Relaxed surfaces of ScIn2Tl3Se6 (C2/m)

Miller indices refer to the conventional cell with roughly a = 6.9 Å, b = 12.0 Å, c = 8.0 Å, beta = 106.8°. A slab's termination, or an adsorbate's site, needn't be the most stable one. Unless it was free, the lattice is the bulk crystal's, which may come from another functional.

A (001) slab (8 In, 4 Sc, 24 Se and 12 Tl atoms), relaxed in r2SCAN+rVV10:
48
Lattice="6.9201 0 0 -0.0007 11.9864 0 0 0 30.2279" pbc="T T F"
Tl 4.608 4.023 7.806
Tl 1.128 6.095 7.798
Tl 4.601 11.855 7.783
Se 3.49 1.999 9.692
Se 6.912 4.001 9.742
Se 6.89 11.973 9.739
Se 3.409 5.99 9.778
Se 0 7.966 9.789
Se 3.424 9.952 9.786
Sc 5.745 1.951 11.216
In 2.35 3.996 11.327
In 5.822 6.018 11.311
Sc 2.245 7.989 11.327
In 5.725 10.027 11.261
In 2.283 11.918 11.265
Se 1.15 1.974 12.718
Se 4.586 0.069 12.814
Se 4.682 3.977 12.779
Se 4.574 7.988 12.804
Se 1.11 9.952 12.834
Se 1.192 5.983 12.87
Tl 6.879 0.009 15.127
Tl 3.432 2.048 15.061
Tl 3.504 5.979 15.101
Tl 6.908 7.975 15.131
Tl 3.474 9.999 15.097
Tl 0.031 3.939 15.167
Se 2.271 0.004 17.358
Se 5.702 2.01 17.449
Se 5.798 5.919 17.414
Se 2.352 8.022 17.394
Se 5.809 9.986 17.424
Se 2.313 4.013 17.51
In 1.113 1.991 18.901
Sc 1.217 9.985 18.901
In 4.56 11.956 18.917
Sc 4.638 4.036 19.012
In 1.18 6.056 18.963
In 4.657 7.947 18.967
Se 0.038 8.022 20.442
Se 3.463 10.008 20.439
Se 0.053 11.984 20.45
Se 3.471 1.986 20.486
Se 6.893 3.988 20.536
Se 3.493 6.001 20.489
Tl 5.775 1.965 22.422
Tl 5.781 6.119 22.445
Tl 2.335 11.879 22.43

A (001) slab (4 In, 2 Sc, 12 Se and 6 Tl atoms), relaxed in r2SCAN+rVV10 with the first 9 atoms held:
24
Lattice="6.9205 0 0 3.4602 5.9929 0 0 0 27.9174" pbc="T T F"
Sc 4.616 0 11.282
In 1.156 1.996 11.282
In 4.616 3.997 11.282
Se 2.332 0 12.801
Se 5.757 1.978 12.803
Se 9.218 4.015 12.803
Tl 0.003 0 15.114
Tl 3.464 2.001 15.114
Tl 6.924 3.992 15.114
Tl 2.193 0 7.64
Tl 5.828 2.102 7.638
Tl 2.368 3.891 7.638
Se 6.86 0 9.584
Se 3.493 1.946 9.586
Se 6.953 4.047 9.586
Se 1.161 1.993 17.045
Se 4.621 4 17.045
Se 4.624 0 17.083
Sc 2.307 0 18.633
In 5.749 1.984 18.901
In 9.209 4.009 18.901
Se 0.083 0 20.126
Se 3.399 1.938 20.124
Se 6.86 4.055 20.124

A (131) slab (8 In, 4 Sc, 24 Se and 12 Tl atoms), relaxed in r2SCAN+rVV10:
48
Lattice="9.7973 0 0 -4.907 10.9435 0 0 0 24.2401" pbc="T T F"
Se 9.785 0.01 7.241
Se 1.481 3.747 7.436
Se 3.113 7.319 7.399
Tl 7.97 3.014 7.629
Tl -0.163 6.645 7.599
Tl 1.418 10.295 7.609
Se 4.794 2.228 7.83
Se 6.448 5.853 7.833
Se -1.616 9.486 7.893
In 2.248 1.194 7.99
Sc 3.854 4.833 7.973
In 5.507 8.462 7.953
Tl 8.961 0.385 10.402
Tl 0.793 4.002 10.488
Tl 2.435 7.681 10.468
In 4.861 2.195 10.603
Se 3.86 4.838 10.572
In 6.507 5.861 10.603
Se 5.594 8.485 10.618
Sc -1.628 9.483 10.568
Se 2.306 1.12 10.673
Se 7.348 3.277 10.803
Se -0.754 6.915 10.78
Se 0.865 10.551 10.769
Se -1.666 9.497 13.437
Se 4.817 2.224 13.471
Se 6.436 5.86 13.46
Se 8.284 0.711 13.567
Se 0.089 4.29 13.623
In -0.825 6.914 13.637
In 0.822 10.58 13.637
Sc 7.31 3.292 13.672
Se 1.822 7.936 13.668
Tl 1.629 1.446 13.838
Tl 3.247 5.094 13.772
Tl 4.889 8.772 13.752
In 8.342 0.637 16.25
Se 7.298 3.289 16.347
In 0.175 4.313 16.287
Sc 1.828 7.942 16.267
Se -0.766 6.922 16.407
Se 0.888 10.547 16.41
Tl 4.265 2.48 16.631
Tl 5.845 6.13 16.641
Tl -2.287 9.76 16.611
Se 2.57 5.455 16.841
Se 4.202 9.028 16.804
Se 0.804 1.821 16.999

A (10-1) slab (8 In, 4 Sc, 24 Se and 12 Tl atoms), relaxed in r2SCAN+rVV10:
48
Lattice="8.9466 0 0 0 11.9858 0 0 0 24.2411" pbc="T T F"
Se 5.367 0 7.242
Se 5.245 4.058 7.415
Se 5.245 7.928 7.415
Tl 2.468 2 7.635
Tl 2.603 5.993 7.583
Tl 2.468 9.986 7.635
Se 8.881 3.984 7.824
Se 8.881 8.002 7.824
Se 0.029 0 7.906
In 6.958 2.012 7.966
Sc 6.963 5.993 7.994
In 6.958 9.974 7.966
Tl 4.472 0 10.409
Tl 4.481 3.987 10.478
Tl 4.481 7.999 10.478
Sc 8.941 0 10.58
Se 7.019 1.975 10.633
In 0.004 3.988 10.594
Se 6.963 5.993 10.6
In 0.004 7.998 10.594
Se 7.019 10.011 10.633
Se 1.855 1.972 10.793
Se 1.842 5.993 10.783
Se 1.855 10.014 10.793
Se 8.877 4.021 13.448
Se 8.877 7.965 13.448
Se 8.89 0 13.458
Se 3.769 0 13.641
In 1.782 2.005 13.647
Se 3.713 4.018 13.609
Se 3.713 7.968 13.609
In 1.782 9.981 13.647
Sc 1.791 5.993 13.661
Tl 6.251 2.006 13.763
Tl 6.26 5.993 13.832
Tl 6.251 9.98 13.763
Sc 3.769 0 16.247
In 3.774 3.981 16.275
Se 1.756 5.993 16.335
In 3.774 8.005 16.275
Se 1.851 2.009 16.417
Se 1.851 9.977 16.417
Tl 8.264 3.993 16.606
Tl 8.264 7.993 16.606
Tl 8.128 0 16.658
Se 5.487 1.935 16.826
Se 5.487 10.051 16.826
Se 5.365 5.993 16.999

A (130) slab (12 In, 6 Sc, 36 Se and 18 Tl atoms), relaxed in r2SCAN+rVV10:
72
Lattice="11.9864 0 0 3.9918 15.5002 0 0 0 25.171" pbc="T T F"
Tl 2.003 5.178 7.261
Tl 4.25 12.669 7.404
Tl 11.938 12.733 7.396
Se 7.982 7.491 8.01
Se 10.109 15.044 8.107
Se 3.915 7.269 8.17
Se 12.05 7.271 8.169
Se 6.005 14.938 8.222
Se 14.121 14.702 8.267
In 6.026 8.637 9.339
Sc 13.978 8.623 9.311
In 9.937 8.663 9.325
Sc 12.015 0.727 9.407
In 4.03 0.762 9.444
In 7.971 0.821 9.434
Se 9.976 2.522 9.901
Se 4.02 10.444 9.922
Se 11.957 10.471 9.894
Se 1.974 2.603 9.952
Se 5.942 2.624 10.062
Se 7.98 10.49 10.14
Tl 7.974 5.227 10.301
Tl 4.008 5.174 10.602
Tl 11.903 5.205 10.56
Tl 9.922 12.912 10.713
Tl 6.049 12.907 10.777
Tl 13.995 12.906 10.841
Se 1.973 7.612 11.722
Se 5.991 7.548 11.791
Se 9.983 7.57 11.763
Se 4.01 15.275 11.837
Se 7.998 15.271 11.931
Se 11.968 15.265 11.868
Sc 5.994 1.543 12.586
In 9.978 1.514 12.581
In 2.009 1.573 12.59
In 4.02 9.284 12.586
Sc 7.99 9.293 12.586
In 11.959 9.303 12.585
Se 7.982 3.316 13.24
Se 4.011 3.322 13.303
Se 11.969 3.312 13.334
Se 5.997 11.016 13.408
Se 9.988 11.039 13.38
Se 14.006 10.975 13.449
Tl 1.984 5.681 14.33
Tl 9.93 5.68 14.394
Tl 6.057 5.675 14.458
Tl 4.076 13.382 14.611
Tl 11.971 13.413 14.569
Tl 8.006 13.36 14.87
Se 7.999 8.097 15.032
Se 6.046 0.462 15.109
Se 10.013 0.484 15.219
Se 11.96 8.143 15.249
Se 2.011 0.565 15.27
Se 4.022 8.116 15.277
In 4.016 2.266 15.737
In 7.958 2.325 15.727
Sc 11.959 2.359 15.764
In 6.043 9.924 15.846
In 9.953 9.949 15.832
Sc 13.988 9.963 15.86
Se 9.975 3.649 16.949
Se 1.859 3.885 16.904
Se 3.929 11.316 17.002
Se 12.064 11.317 17.001
Se 5.871 3.543 17.064
Se 7.997 11.095 17.161
Tl 4.041 5.854 17.775
Tl 11.729 5.917 17.767
Tl 13.977 13.409 17.91
